Relaxed surfaces of Lu3PbC2 (P63/mmc)

Miller indices refer to the conventional cell with roughly a = 3.5 Å, c = 21.9 Å. A slab's termination, or an adsorbate's site, needn't be the most stable one. Unless it was free, the lattice is the bulk crystal's, which may come from another functional.

A (0001) slab (4 C, 6 Lu and 2 Pb atoms, net moment 0.8 μB), relaxed in r2SCAN with the first 5 atoms held:
12
Lattice="3.4937 0 0 -1.7469 3.0257 0 0 0 34.2246" pbc="T T F"
Lu 0 0 13.054
C 1.747 1.009 14.559
Lu 0 2.017 15.736
Pb 0 0 18.488
Lu 0 2.017 21.24
Pb 0 0 7.437
Lu 1.747 1.009 10.385
C 0 2.017 11.52
C 1.747 1.009 22.442
Lu 0 0 23.857
C 0 2.017 25.503
Lu 1.747 1.009 26.523
